Relaxed structures from a DFT study of these cases:
- an O vacancy with added S near the interface of amorphous SiO2 on amorphous InGaZnO4 (model 2)
- an O vacancy near the interface of amorphous SiO2 on amorphous InGaZnO4 (model 2)

They can include metastable forms and reference structures, such as a clean host or a free molecule. Learned potentials proposed many of the starting structures, and made any amorphous part.

A periodic cell (Ga20In20O149SSi35Zn20, charge +1, net moment 1 μB), relaxed in r2SCAN:
245
Lattice="11 0 0 0 11 0 0 0 26.7144" pbc="T T T"
In 0.055 9.029 0.026
O 7.039 1.487 0.139
In 8.452 5.835 0.103
O 3.578 9.041 0.124
Zn 9.054 1.216 0.227
O 7.294 3.979 0.498
Zn 10.76 3.56 0.56
O 6.697 6.935 0.652
O 6.822 9.527 0.84
Zn 5.923 0.211 0.929
O 9.793 10.594 1.02
Ga 2.596 10.499 1.064
Zn 2.68 7.533 1.177
O 9.769 7.846 1.244
O 3.945 6.187 1.619
Zn 2.355 2.524 1.669
O 4.256 0.091 1.755
O 9.607 2.453 1.817
O 1.506 9.158 1.778
O 1.059 4.055 1.973
O 1.643 0.822 2.143
O 9.097 5.36 2.111
In 8.485 9.238 2.213
Zn 10.649 6.607 2.416
Zn 10.604 0.7 2.453
In 7.907 3.481 2.547
In 5.724 6.631 2.479
O 1.497 6.822 2.91
O 3.502 3.256 2.963
In 2.826 5.2 3.104
O 6.663 1.983 3.334
O 7.456 7.683 3.276
Ga 4.626 10.275 3.401
O 6.703 4.998 3.481
O 9.052 10.813 3.525
Ga 1.76 8.564 3.593
O 3.676 8.723 3.638
In 10.96 3.607 3.672
O 6.426 10.226 3.719
Zn 4.866 2.359 3.934
Ga 8.385 6.05 4.018
O 0.158 1.618 4.146
Zn 1.967 0.857 4.265
O 4.488 6.209 4.343
O 9.113 4.098 4.433
O 10.082 6.759 4.37
O 3.916 0.586 4.492
Ga 7.364 0.688 4.485
O 1.037 10.014 4.534
O 1.543 4.593 4.991
Zn 6.911 8.623 4.993
Zn 10.071 0.122 5.178
Ga 5.794 5.088 5.204
Ga 3.859 7.653 5.404
O 4.609 3.592 5.503
O 1.96 7.77 5.488
O 7.184 6.58 5.56
O 8.655 1.414 5.654
In 0.366 6.267 5.949
Ga 2.808 3.557 5.992
O 5.146 8.94 5.981
O 8.145 9.796 5.997
O 6.178 1.038 6.229
O 2.293 1.789 6.167
Ga 1.222 9.557 6.345
In 4.4 0.017 6.508
In 9.02 3.313 6.46
O 6.981 4.269 6.455
O 0.069 0.044 6.815
O 4.313 6.553 6.954
O 9.572 5.339 7.067
Ga 7.777 5.881 7.243
O 2.773 9.89 7.236
Zn 7.813 0.543 7.346
Zn 6.07 2.762 7.265
Ga 0.889 1.555 7.405
O 10.885 3.078 7.495
S 10.686 8.289 7.475
Ga 8.564 8.966 7.55
Zn 5.583 7.871 7.639
O 2.942 3.982 7.776
O 1.375 6.106 7.97
O 7.504 7.583 8.058
O 8.036 2.328 8.181
Ga 3.185 5.785 8.184
Zn 0.077 4.684 8.53
O 4.421 0.66 8.589
Zn 3.325 2.431 8.857
O 8.11 10.193 8.864
O 5.429 3.102 9.038
O 7.284 5.237 9.009
O 1.65 1.316 9.072
O 5.168 8.787 9.216
In 3.384 9.841 9.231
Ga 0.629 7.512 9.445
O 4.214 5.831 9.741
O 10.432 6.113 9.749
O 2.43 7.875 9.776
Ga 8.561 2.473 9.923
Ga 5.7 4.705 9.88
O 9.97 1.297 10.061
Ga 8.666 5.717 10.124
Zn 9.564 10.427 10.19
In 5.287 1.391 10.437
Ga 0.662 1.876 10.522
In 6.777 8.879 10.476
O 10.918 8.976 10.623
O 3.631 2.612 10.819
O 9.061 4.035 10.805
O 0.97 3.692 10.856
Ga 3.669 7.113 11.14
O 3.201 10.6 11.118
O 7.276 1.913 11.157
O 8.02 7.082 11.17
O 5.808 10.612 11.426
Ga 2.675 3.877 11.646
O 6.038 4.744 11.684
O 8.413 9.712 11.674
In 1.397 9.958 11.845
O 5.34 7.838 11.889
Zn 10.568 4.562 12.023
O 0.767 0.994 12.129
O 3.001 5.649 12.185
In 9.622 8.058 12.345
O 2.752 8.243 12.448
Zn 7.083 3.367 12.586
O 10.825 6.378 12.566
In 7.345 0.29 12.684
In 6.729 6.374 12.813
In 4.276 9.725 12.817
Zn 1.426 7.048 13.266
O 2.554 3.408 13.423
O 0.282 8.999 13.5
O 6.14 1.996 13.586
O 8.075 4.715 13.628
O 10.362 3.458 13.717
O 8.899 0.691 13.898
In 0.953 2.041 13.904
O 8.192 7.528 13.883
O 2.373 10.532 13.887
In 3.441 5.075 14.247
O 5.619 10.598 14.183
O 5.254 6.215 14.396
Si 1.11 9.877 14.63
Si 9.179 4.087 14.666
Si 5.569 1.112 14.822
O 0.11 0.09 15.078
O 2.139 6.509 15.108
Si 9.462 10.981 15.202
O 4.08 1.555 15.261
Si 8.148 8.092 15.405
O 8.962 9.466 15.355
O 8.349 3.018 15.549
O 4.006 8.236 15.608
O 1.597 2.521 15.747
Si 5.28 7.235 15.693
O 9.858 5.074 15.781
O 6.566 8.175 15.757
O 1.447 8.947 15.894
O 6.529 1.227 16.129
Si 2.518 7.762 16.101
Si 3.116 2.465 16.169
O 3.863 4.019 16.169
O 9.097 0.725 16.577
Si 7.952 1.857 16.588
O 8.792 7.24 16.591
O 5.113 6.234 16.951
Si 9.392 5.849 17.131
Si 4.654 4.767 17.446
O 3.147 2.004 17.698
O 2.594 7.476 17.671
O 5.919 3.911 17.887
O 8.257 5.045 17.945
O 7.947 2.406 18.1
O 10.564 6.199 18.185
O 0.732 0.818 18.41
Si 7.393 3.84 18.569
O 3.641 4.874 18.672
Si 1.994 1.81 18.807
Si 2.581 7.938 19.226
O 1.375 3.226 19.272
O 9.852 9.802 19.256
O 2.996 9.482 19.449
Si 10.844 0.075 19.563
Si 10.857 6.583 19.741
O 1.119 7.583 19.788
O 2.87 1.114 19.98
O 3.631 7.071 20.073
O 7.378 3.909 20.172
Si 3.799 5.478 20.178
O 9.924 1.163 20.361
O 0.138 5.191 20.539
O 9.678 7.452 20.45
Si 2.55 10.628 20.519
Si 9.28 9.016 20.604
O 0.953 10.518 20.619
Si 1.258 4.022 20.677
O 5.266 5.283 20.746
O 7.688 9.077 20.961
O 2.666 4.742 21.054
Si 6.496 4.494 21.397
Si 9.385 0.616 21.798
O 0.978 2.887 21.795
O 9.813 10.004 21.838
O 7.762 0.57 21.892
O 3.187 10.508 21.97
O 5.867 3.275 22.246
Si 7.232 10.042 22.214
O 7.34 5.52 22.283
O 5.643 9.894 22.317
O 10.034 1.531 22.958
Si 4.393 10.634 23.009
Si 0.459 2.277 23.185
O 4.881 1.122 23.387
O 9.643 5.013 23.379
O 8.871 7.441 23.364
Si 8.294 5.92 23.521
Si 5.318 2.65 23.604
O 7.844 9.761 23.701
O 1.391 1.226 24.022
O 3.967 3.385 24.179
O 0.474 3.485 24.245
O 0.982 6.012 24.226
Si 8.898 8.718 24.361
O 3.862 9.943 24.362
Si 10.804 4.92 24.472
O 6.482 2.845 24.731
O 3.27 7.347 24.773
O 10.323 9.265 24.832
O 7.612 5.681 24.936
Si 2.091 6.385 25.342
Si 4.032 8.675 25.332
O 5.623 8.384 25.37
Si 1.231 1.274 25.644
Si 3.49 3.542 25.71
O 8.204 8.23 25.773
O 2.761 4.97 25.902
O 10.276 4.961 26.028
O 10.82 1.84 26.212
O 2.414 2.364 26.248
Si 6.408 2.946 26.347
O 1.557 10.811 26.253
O 1.328 7.183 26.526
Si 6.76 8.29 26.482
O 4.797 3.203 26.66

A periodic cell (Ga20In20O149SSi35Zn20, charge +1, net moment 1 μB), relaxed in r2SCAN:
245
Lattice="11 0 0 0 11 0 0 0 26.7144" pbc="T T T"
In 0.007 9.009 0.017
In 8.439 5.777 0.062
O 3.567 8.999 0.126
Zn 9.056 1.146 0.212
O 7.029 1.446 0.153
Zn 10.789 3.489 0.533
O 7.269 3.942 0.515
O 6.749 6.895 0.727
Zn 5.918 0.148 0.922
O 6.817 9.464 0.874
Ga 2.584 10.464 1.037
O 9.751 10.525 0.979
Zn 2.693 7.496 1.167
O 9.743 7.788 1.252
Zn 2.447 2.5 1.636
O 3.991 6.173 1.625
O 4.248 0.053 1.737
O 1.464 9.134 1.75
O 9.621 2.413 1.81
O 1.098 4.027 1.927
O 1.651 0.817 2.064
O 9.115 5.295 2.058
In 8.506 9.21 2.243
Zn 10.739 6.55 2.293
Zn 10.616 0.661 2.397
In 7.907 3.421 2.538
In 5.729 6.649 2.547
O 3.571 3.252 2.946
O 1.529 6.777 2.873
In 2.866 5.171 3.102
O 6.655 1.986 3.358
O 7.484 7.628 3.436
Ga 4.598 10.263 3.406
In 0.016 3.531 3.615
O 6.779 5.057 3.604
Ga 1.721 8.54 3.552
O 3.634 8.709 3.582
O 9.004 10.758 3.574
O 6.4 10.194 3.701
Ga 8.51 5.963 3.781
Zn 4.874 2.375 4.022
Zn 1.986 0.806 4.089
O 0.249 1.615 4.213
O 10.1 6.709 4.33
Ga 7.408 0.636 4.408
O 9.177 4.051 4.378
O 4.462 6.223 4.369
O 3.875 0.611 4.452
O 1.051 10.014 4.499
O 1.566 4.552 4.982
Zn 6.832 8.66 5.048
Zn 10.159 0.177 5.128
Ga 5.763 5.149 5.289
O 1.877 7.749 5.422
Ga 3.772 7.689 5.386
O 4.588 3.656 5.583
O 8.639 1.316 5.656
In 0.334 6.145 5.901
O 5.018 9.021 5.919
Ga 2.795 3.623 6.099
O 6.657 6.726 6.128
O 6.133 1.034 6.194
O 8.024 9.639 6.213
Ga 1.247 9.538 6.308
O 2.498 1.817 6.41
In 9.018 3.231 6.379
O 7.045 4.219 6.373
In 4.292 0.129 6.503
O 0.101 10.992 6.828
O 3.995 6.703 7.012
O 9.511 5.274 7.125
Zn 6.094 2.737 7.226
Zn 7.752 0.439 7.307
Ga 7.7 5.754 7.349
O 2.75 9.899 7.269
Ga 0.931 1.502 7.413
O 10.886 3 7.358
S 10.808 8.178 7.436
Zn 5.571 7.798 7.47
Ga 8.682 8.868 7.686
O 2.83 4.182 7.886
O 1.153 5.793 7.935
O 7.992 2.284 8.133
Ga 3 6.069 8.376
O 8.003 7.365 8.469
O 4.447 0.615 8.617
Zn 10.825 4.503 8.601
Zn 3.31 2.512 8.881
O 5.291 3.121 8.932
O 8.196 10.173 8.914
O 1.641 1.471 9.123
O 7.195 5.125 9.097
O 5.346 8.687 9.099
In 3.54 9.74 9.194
O 2.47 7.701 9.553
Ga 0.619 7.95 9.557
Ga 8.544 2.697 9.82
O 4.17 5.822 9.825
Ga 5.606 4.65 9.934
Ga 8.647 6.13 9.881
O 9.921 1.52 10.184
O 9.481 4.357 10.164
Zn 9.653 10.609 10.161
O 10.319 6.947 10.31
O 0.342 9.627 10.283
In 5.282 1.362 10.424
In 6.904 8.895 10.434
Ga 0.645 2.023 10.552
O 3.71 2.671 10.86
O 1.046 3.818 10.9
O 7.286 2.139 11.099
O 3.43 10.592 11.077
Ga 3.701 7.068 11.201
O 7.863 7.084 11.253
O 6.008 10.63 11.372
O 8.615 9.702 11.639
Ga 2.736 3.898 11.72
O 5.871 4.748 11.76
Zn 10.605 4.726 11.92
O 5.307 7.884 11.914
In 1.546 10.196 11.859
O 0.889 1.166 12.154
O 2.989 5.679 12.282
O 2.691 8.275 12.279
In 9.611 7.948 12.355
In 7.516 0.366 12.567
Zn 6.902 3.395 12.666
In 6.669 6.387 12.845
In 4.37 9.672 12.795
O 10.773 6.327 12.912
Zn 1.447 7.1 13.245
O 0.311 9.053 13.395
O 6.155 1.881 13.532
O 2.604 3.418 13.491
O 8.045 4.746 13.534
O 10.32 3.517 13.623
O 8.994 0.76 13.844
In 0.909 2.168 13.945
O 8.136 7.564 13.907
O 2.449 10.482 13.866
O 5.639 10.515 14.197
In 3.44 5.1 14.323
O 5.255 6.25 14.455
Si 9.149 4.137 14.59
Si 1.134 9.87 14.572
Si 5.595 1.027 14.804
O 0.16 0.101 15.029
O 2.155 6.548 15.12
Si 9.514 0.022 15.155
O 4.125 1.53 15.258
O 8.931 9.54 15.323
O 8.289 3.057 15.442
Si 8.152 8.141 15.419
O 9.813 5.08 15.748
O 4.019 8.267 15.665
O 1.619 2.503 15.786
Si 5.287 7.26 15.763
O 6.589 8.171 15.867
O 1.437 8.957 15.858
O 6.584 1.191 16.087
Si 2.518 7.792 16.12
Si 3.15 2.426 16.172
O 3.876 3.993 16.186
O 9.177 0.82 16.507
Si 7.98 1.898 16.519
O 8.892 7.311 16.569
O 5.079 6.233 16.996
Si 9.391 5.878 17.101
Si 4.641 4.753 17.468
O 3.177 1.944 17.697
O 2.56 7.498 17.687
O 5.912 3.901 17.892
O 8.207 5.12 17.899
O 7.993 2.469 18.023
O 10.57 6.154 18.17
O 0.752 0.769 18.412
Si 7.403 3.874 18.532
O 3.615 4.836 18.681
Si 2.014 1.764 18.802
O 9.873 9.756 19.248
O 1.389 3.183 19.253
Si 2.571 7.91 19.256
O 2.989 9.447 19.5
Si 10.851 0.039 19.564
Si 10.848 6.534 19.732
O 1.115 7.527 19.816
O 2.882 1.081 19.99
O 7.399 3.911 20.137
O 3.632 7.03 20.077
Si 3.779 5.436 20.189
O 9.907 1.119 20.343
O 9.664 7.406 20.43
O 0.112 5.132 20.518
Si 9.278 8.973 20.589
O 0.948 10.509 20.646
Si 2.546 10.607 20.554
Si 1.243 3.973 20.66
O 5.243 5.209 20.75
O 7.683 9.036 20.935
O 2.636 4.71 21.059
Si 6.504 4.449 21.377
Si 9.373 0.573 21.783
O 0.959 2.831 21.766
O 9.801 9.96 21.826
O 7.751 0.523 21.88
O 3.173 10.497 22.01
O 5.922 3.212 22.233
Si 7.224 9.994 22.194
O 7.327 5.492 22.26
O 5.632 9.853 22.282
O 10.018 1.49 22.943
Si 4.41 10.598 23.017
Si 0.447 2.232 23.163
O 4.914 1.08 23.396
O 9.621 4.965 23.373
O 8.852 7.394 23.353
Si 8.275 5.877 23.506
Si 5.351 2.61 23.596
O 7.819 9.705 23.686
O 1.385 1.184 23.992
O 3.995 3.357 24.147
O 0.471 3.448 24.216
O 0.959 5.978 24.225
Si 8.88 8.669 24.351
O 3.918 9.898 24.378
Si 10.79 4.875 24.457
O 6.5 2.807 24.737
O 3.24 7.321 24.767
O 10.31 9.204 24.806
O 7.577 5.632 24.914
Si 2.071 6.347 25.34
Si 4.033 8.62 25.343
O 5.612 8.276 25.421
Si 1.234 1.226 25.616
Si 3.492 3.504 25.671
O 8.192 8.175 25.768
O 2.763 4.931 25.873
O 10.261 4.9 26.015
O 10.819 1.79 26.183
O 2.417 2.325 26.202
O 1.562 10.762 26.211
Si 6.398 2.899 26.353
O 1.313 7.123 26.542
Si 6.767 8.231 26.518
O 4.785 3.16 26.641

A periodic cell (Ga20In20O149SSi35Zn20, charge +1, net moment 1 μB), relaxed in r2SCAN:
245
Lattice="11 0 0 0 11 0 0 0 26.7144" pbc="T T T"
O 6.99 1.447 0.14
In 8.389 5.742 0.053
O 3.55 9.038 0.143
In 10.986 9.041 0.061
Zn 9.018 1.172 0.212
O 7.231 3.939 0.531
Zn 10.75 3.519 0.562
O 6.732 6.892 0.734
Zn 5.895 0.135 0.897
O 6.816 9.466 0.893
O 9.725 10.573 1.033
Ga 2.568 10.512 1.061
Zn 2.678 7.54 1.189
O 9.743 7.853 1.329
O 3.977 6.203 1.636
O 4.243 0.082 1.742
Zn 2.401 2.563 1.653
O 9.566 2.428 1.767
O 1.443 9.188 1.768
O 1.053 4.084 1.959
O 1.667 0.865 2.109
O 9.091 5.311 2.058
Zn 10.724 6.563 2.316
In 8.484 9.25 2.29
Zn 10.645 0.764 2.365
In 7.898 3.418 2.563
In 5.722 6.654 2.555
O 1.521 6.833 2.872
O 3.494 3.284 3.015
In 2.846 5.231 3.127
O 6.646 1.992 3.397
Ga 4.58 10.274 3.398
O 7.478 7.635 3.456
O 6.76 5.067 3.611
Ga 1.673 8.594 3.568
O 3.585 8.745 3.603
O 8.965 10.826 3.62
In 0.034 3.66 3.707
O 6.382 10.186 3.709
Ga 8.501 5.97 3.791
Zn 4.857 2.393 4.006
Zn 1.984 0.925 4.19
O 0.198 1.693 4.168
O 9.135 4.039 4.395
O 4.443 6.247 4.378
O 10.117 6.638 4.356
O 3.9 0.618 4.467
Ga 7.349 0.638 4.483
O 0.973 10.086 4.504
Zn 10.168 0.224 5.081
O 1.543 4.649 5.054
Zn 6.778 8.64 5.06
Ga 5.752 5.158 5.292
Ga 3.715 7.693 5.404
O 1.828 7.814 5.438
O 4.608 3.653 5.584
O 8.67 1.32 5.71
O 4.977 9.005 5.938
Ga 2.801 3.635 6.082
In 0.284 6.222 6.062
O 6.613 6.736 6.137
O 6.168 1.048 6.184
O 2.382 1.831 6.221
O 7.926 9.684 6.2
Ga 1.204 9.602 6.312
In 9.035 3.29 6.426
O 7.049 4.24 6.382
In 4.339 0.075 6.494
O 0.053 0.096 6.787
O 3.927 6.675 7.013
Zn 6.081 2.767 7.225
O 9.503 5.327 7.165
O 2.712 9.957 7.253
Zn 7.773 0.469 7.355
Ga 0.926 1.579 7.384
O 10.888 3.081 7.422
Ga 7.684 5.791 7.356
S 10.702 8.323 7.383
Zn 5.497 7.754 7.504
Ga 8.58 8.903 7.673
O 2.867 4.074 7.857
O 7.978 2.315 8.131
O 1.101 6.029 8.229
Ga 2.975 5.9 8.353
O 7.944 7.398 8.477
O 4.436 0.632 8.583
Zn 10.963 4.522 8.749
Zn 3.353 2.481 8.86
O 8.165 10.22 8.909
O 5.38 3.065 8.991
O 1.665 1.442 9.069
O 7.182 5.137 9.087
O 5.341 8.757 9.062
In 3.493 9.749 9.189
Ga 0.663 7.756 9.418
O 2.547 7.783 9.627
Ga 8.565 2.662 9.837
O 4.157 5.772 9.808
Ga 8.638 6.105 9.875
Ga 5.616 4.635 9.953
O 9.94 1.462 10.104
Zn 9.705 10.526 10.113
O 9.454 4.324 10.201
O 0.357 9.497 10.22
O 10.28 6.935 10.282
In 5.273 1.323 10.445
In 6.878 8.864 10.432
Ga 0.656 1.976 10.502
O 3.704 2.671 10.826
O 1.021 3.799 10.816
O 7.314 2.099 11.11
O 3.427 10.615 11.073
Ga 3.67 7.094 11.155
O 7.845 7.058 11.241
O 6.004 10.606 11.383
O 8.62 9.677 11.599
Ga 2.712 3.918 11.655
O 5.875 4.715 11.775
In 1.527 10.124 11.802
Zn 10.572 4.674 11.936
O 5.297 7.87 11.87
O 0.873 1.119 12.098
O 2.963 5.685 12.237
In 9.625 7.919 12.294
O 2.712 8.278 12.343
In 7.544 0.341 12.536
Zn 6.922 3.366 12.676
In 6.665 6.371 12.833
In 4.355 9.667 12.795
O 10.783 6.299 12.88
Zn 1.443 7.084 13.241
O 2.586 3.405 13.418
O 0.291 9.044 13.367
O 6.152 1.845 13.512
O 8.065 4.72 13.532
O 10.333 3.474 13.621
O 8.983 0.741 13.848
O 2.41 10.518 13.833
In 0.933 2.103 13.901
O 8.147 7.547 13.873
O 5.612 10.486 14.209
In 3.427 5.075 14.278
O 5.242 6.226 14.429
Si 1.118 9.864 14.537
Si 9.164 4.103 14.589
Si 5.589 1.004 14.791
O 0.146 0.084 15.026
O 2.155 6.516 15.11
O 4.124 1.527 15.245
Si 9.502 10.999 15.156
O 8.93 9.513 15.319
O 8.294 3.031 15.442
Si 8.153 8.113 15.388
O 4.014 8.249 15.637
O 1.622 2.504 15.737
Si 5.28 7.241 15.733
O 9.829 5.044 15.75
O 6.587 8.145 15.825
O 1.435 8.936 15.81
O 6.574 1.176 16.077
Si 2.514 7.776 16.091
Si 3.144 2.42 16.153
O 3.869 3.986 16.164
O 9.161 0.788 16.512
Si 7.971 1.873 16.517
O 8.878 7.274 16.541
O 5.078 6.223 16.974
Si 9.387 5.853 17.091
Si 4.635 4.745 17.445
O 3.151 1.945 17.68
O 2.551 7.507 17.665
O 5.901 3.889 17.878
O 8.206 5.093 17.892
O 7.975 2.445 18.022
O 10.552 6.154 18.172
O 0.734 0.776 18.416
Si 7.39 3.855 18.525
O 3.61 4.836 18.661
Si 2.001 1.768 18.797
Si 2.561 7.918 19.232
O 1.38 3.187 19.254
O 9.857 9.765 19.265
O 2.979 9.454 19.486
Si 10.84 0.046 19.572
Si 10.84 6.542 19.728
O 1.105 7.538 19.795
O 2.874 1.085 19.982
O 7.38 3.898 20.131
O 3.622 7.036 20.052
Si 3.778 5.444 20.165
O 9.903 1.127 20.358
O 9.663 7.414 20.442
O 0.115 5.145 20.521
Si 2.541 10.61 20.546
Si 9.274 8.98 20.608
O 0.943 10.512 20.646
Si 1.244 3.984 20.658
O 5.245 5.232 20.726
O 2.643 4.717 21.046
O 7.681 9.042 20.965
Si 6.495 4.464 21.365
Si 9.376 0.582 21.801
O 0.963 2.849 21.774
O 9.801 9.969 21.846
O 7.754 0.532 21.908
O 3.171 10.496 22.002
O 5.893 3.249 22.241
O 7.334 5.507 22.238
Si 7.223 10.005 22.22
O 5.631 9.873 22.307
O 10.022 1.507 22.954
Si 4.396 10.617 23.02
Si 0.447 2.255 23.172
O 4.881 1.109 23.386
O 9.611 4.973 23.38
O 8.853 7.401 23.372
Si 8.264 5.885 23.5
Si 5.317 2.638 23.597
O 7.813 9.709 23.715
O 1.381 1.209 24.009
O 3.962 3.381 24.158
O 0.471 3.474 24.223
O 0.938 6.01 24.248
Si 8.875 8.672 24.376
O 3.909 9.926 24.389
Si 10.778 4.895 24.467
O 6.463 2.828 24.744
O 3.221 7.353 24.791
O 10.294 9.224 24.848
O 7.545 5.631 24.897
Si 2.049 6.382 25.364
O 5.599 8.305 25.446
Si 4.019 8.652 25.361
Si 1.211 1.259 25.631
Si 3.462 3.534 25.683
O 8.187 8.159 25.789
O 2.744 4.964 25.891
O 10.237 4.917 26.022
O 10.793 1.816 26.189
O 2.383 2.365 26.224
O 1.539 10.801 26.24
Si 6.36 2.904 26.359
Si 6.761 8.234 26.534
O 1.294 7.155 26.567
O 4.752 3.179 26.655

A periodic cell (Ga20In20O149SSi35Zn20, charge +2), relaxed in r2SCAN:
245
Lattice="11 0 0 0 11 0 0 0 26.7144" pbc="T T T"
In 0.056 9.045 0.022
O 7.048 1.49 0.147
In 8.445 5.818 0.078
O 3.589 9.028 0.134
Zn 9.063 1.213 0.209
Zn 10.784 3.564 0.543
O 7.301 3.976 0.498
O 6.697 6.916 0.645
O 6.838 9.513 0.832
Zn 5.929 0.188 0.886
O 9.793 10.599 1.021
Ga 2.615 10.503 1.06
Zn 2.673 7.542 1.176
O 9.784 7.874 1.27
O 3.934 6.191 1.617
O 4.279 0.088 1.746
Zn 2.385 2.525 1.652
O 9.625 2.474 1.816
O 1.514 9.17 1.779
O 1.083 4.056 1.966
O 9.11 5.374 2.102
O 1.679 0.826 2.154
In 8.486 9.259 2.225
Zn 10.617 0.725 2.429
Zn 10.65 6.611 2.41
In 7.906 3.466 2.542
In 5.725 6.623 2.467
O 1.498 6.836 2.889
O 3.515 3.248 2.97
In 2.822 5.194 3.099
O 7.462 7.673 3.265
O 6.685 1.978 3.371
Ga 4.637 10.271 3.392
O 6.707 4.992 3.467
O 9.047 10.84 3.542
Ga 1.758 8.58 3.59
O 3.673 8.726 3.635
In 10.962 3.61 3.654
O 6.436 10.207 3.711
Zn 4.88 2.345 3.942
Ga 8.388 6.041 4.006
O 0.176 1.632 4.149
Zn 1.985 0.88 4.258
O 4.489 6.204 4.334
O 9.113 4.092 4.421
O 10.092 6.743 4.362
O 3.928 0.577 4.495
Ga 7.398 0.657 4.488
O 1.028 10.03 4.536
O 1.553 4.603 4.973
Zn 6.91 8.603 4.978
Zn 10.117 0.137 5.147
Ga 5.797 5.082 5.188
Ga 3.858 7.652 5.394
O 4.616 3.587 5.507
O 7.184 6.574 5.548
O 1.955 7.779 5.474
O 8.684 1.385 5.696
Ga 2.808 3.566 5.984
In 0.366 6.261 5.953
O 5.15 8.932 5.973
O 8.128 9.769 5.981
O 6.199 1.031 6.226
O 2.288 1.8 6.151
Ga 1.236 9.55 6.34
O 6.988 4.268 6.438
In 9.027 3.317 6.453
In 4.427 10.996 6.51
O 0.07 0.042 6.809
O 4.303 6.56 6.947
O 9.571 5.342 7.061
Zn 6.07 2.764 7.246
Ga 7.777 5.88 7.24
O 2.779 9.896 7.233
Zn 7.82 0.546 7.364
Ga 0.89 1.562 7.395
O 10.879 3.08 7.498
S 10.692 8.302 7.482
Ga 8.556 8.965 7.541
Zn 5.584 7.865 7.636
O 2.938 3.99 7.77
O 1.362 6.096 7.939
O 7.505 7.577 8.053
O 8.001 2.351 8.181
Ga 3.173 5.802 8.181
O 4.425 0.661 8.586
Zn 0.077 4.682 8.551
Zn 3.341 2.439 8.846
O 8.116 10.203 8.848
O 5.409 3.104 9.017
O 7.273 5.233 9.002
O 1.662 1.341 9.059
O 5.176 8.802 9.201
In 3.383 9.835 9.232
Ga 0.614 7.54 9.474
O 4.205 5.831 9.736
O 10.419 6.137 9.732
O 2.429 7.859 9.751
Ga 8.55 2.481 9.927
Ga 5.69 4.709 9.878
O 9.965 1.308 10.026
Ga 8.654 5.726 10.12
Zn 9.555 10.439 10.191
In 5.276 1.371 10.448
Ga 0.652 1.894 10.502
In 6.768 8.87 10.488
O 10.92 8.997 10.625
O 3.647 2.639 10.803
O 0.968 3.713 10.819
O 9.075 4.043 10.78
O 7.261 1.915 11.149
Ga 3.661 7.11 11.143
O 3.204 10.614 11.111
O 8.01 7.086 11.168
O 5.804 10.601 11.435
Ga 2.663 3.892 11.634
O 6.035 4.741 11.675
O 8.408 9.717 11.666
O 5.33 7.832 11.884
In 1.394 9.984 11.851
Zn 10.562 4.564 12.022
O 0.76 1.016 12.109
O 2.992 5.654 12.185
In 9.611 8.068 12.352
O 2.74 8.254 12.427
O 10.834 6.392 12.523
Zn 7.055 3.362 12.6
In 7.335 0.287 12.694
In 6.721 6.368 12.818
In 4.268 9.719 12.829
Zn 1.419 7.063 13.27
O 2.542 3.403 13.401
O 0.279 8.996 13.498
O 6.113 1.985 13.573
O 8.069 4.715 13.607
O 10.358 3.473 13.707
O 8.906 0.71 13.875
In 0.937 2.044 13.901
O 8.19 7.518 13.878
O 2.36 10.537 13.874
O 5.611 10.593 14.188
In 3.421 5.066 14.256
O 5.24 6.205 14.388
Si 1.101 9.88 14.63
Si 9.169 4.094 14.658
Si 5.551 1.11 14.825
O 0.101 0.096 15.065
O 2.124 6.516 15.099
Si 9.452 10.992 15.185
O 4.062 1.55 15.259
O 8.937 9.481 15.315
Si 8.142 8.096 15.398
O 8.338 3.018 15.526
O 3.998 8.232 15.592
O 1.586 2.535 15.736
Si 5.27 7.227 15.687
O 6.559 8.161 15.745
O 9.839 5.085 15.77
O 1.445 8.954 15.892
O 6.519 1.236 16.121
Si 2.512 7.765 16.1
Si 3.101 2.461 16.173
O 3.846 4.015 16.168
O 9.085 0.729 16.561
Si 7.944 1.865 16.579
O 8.809 7.265 16.584
O 5.096 6.229 16.944
Si 9.379 5.861 17.125
Si 4.639 4.764 17.447
O 3.124 1.992 17.697
O 2.59 7.478 17.667
O 5.904 3.902 17.877
O 8.225 5.065 17.918
O 7.951 2.422 18.085
O 10.548 6.188 18.187
O 0.715 0.814 18.421
Si 7.382 3.85 18.553
O 3.629 4.871 18.672
Si 1.979 1.803 18.816
Si 2.571 7.937 19.226
O 1.365 3.223 19.275
O 9.838 9.8 19.269
O 2.983 9.48 19.453
Si 10.831 0.072 19.577
Si 10.845 6.579 19.741
O 1.107 7.579 19.779
O 2.859 1.11 19.988
O 3.62 7.068 20.073
O 7.372 3.916 20.156
Si 3.787 5.476 20.18
O 9.912 1.157 20.379
O 0.127 5.19 20.544
O 9.668 7.447 20.455
Si 2.539 10.623 20.527
Si 9.27 9.01 20.614
O 0.942 10.515 20.632
Si 1.248 4.021 20.678
O 5.254 5.279 20.747
O 7.678 9.071 20.975
O 2.656 4.74 21.057
Si 6.493 4.495 21.384
Si 9.38 0.607 21.816
O 0.968 2.888 21.799
O 7.757 0.562 21.923
O 9.803 9.992 21.855
O 3.176 10.499 21.98
O 5.883 3.276 22.246
Si 7.223 10.034 22.228
O 7.346 5.526 22.259
O 5.634 9.891 22.333
O 10.036 1.519 22.977
Si 4.384 10.636 23.014
Si 0.458 2.272 23.186
O 4.868 1.129 23.385
O 9.642 4.995 23.375
O 8.889 7.428 23.365
Si 8.299 5.911 23.496
Si 5.322 2.651 23.597
O 7.828 9.736 23.718
O 1.401 1.227 24.024
O 3.977 3.398 24.178
O 0.979 6.013 24.226
O 0.477 3.478 24.256
Si 8.901 8.705 24.358
O 3.865 9.953 24.381
Si 10.806 4.915 24.465
O 6.484 2.834 24.732
O 3.27 7.349 24.776
O 10.318 9.27 24.834
O 7.603 5.664 24.91
Si 2.088 6.388 25.34
Si 4.038 8.672 25.331
O 5.63 8.378 25.371
Si 1.245 1.276 25.642
Si 3.498 3.552 25.705
O 8.22 8.187 25.774
O 2.758 4.974 25.906
O 10.274 4.964 26.024
O 10.835 1.837 26.224
O 2.426 2.367 26.25
Si 6.41 2.944 26.344
O 1.568 10.814 26.259
O 1.325 7.19 26.525
Si 6.771 8.274 26.476
O 4.802 3.213 26.664
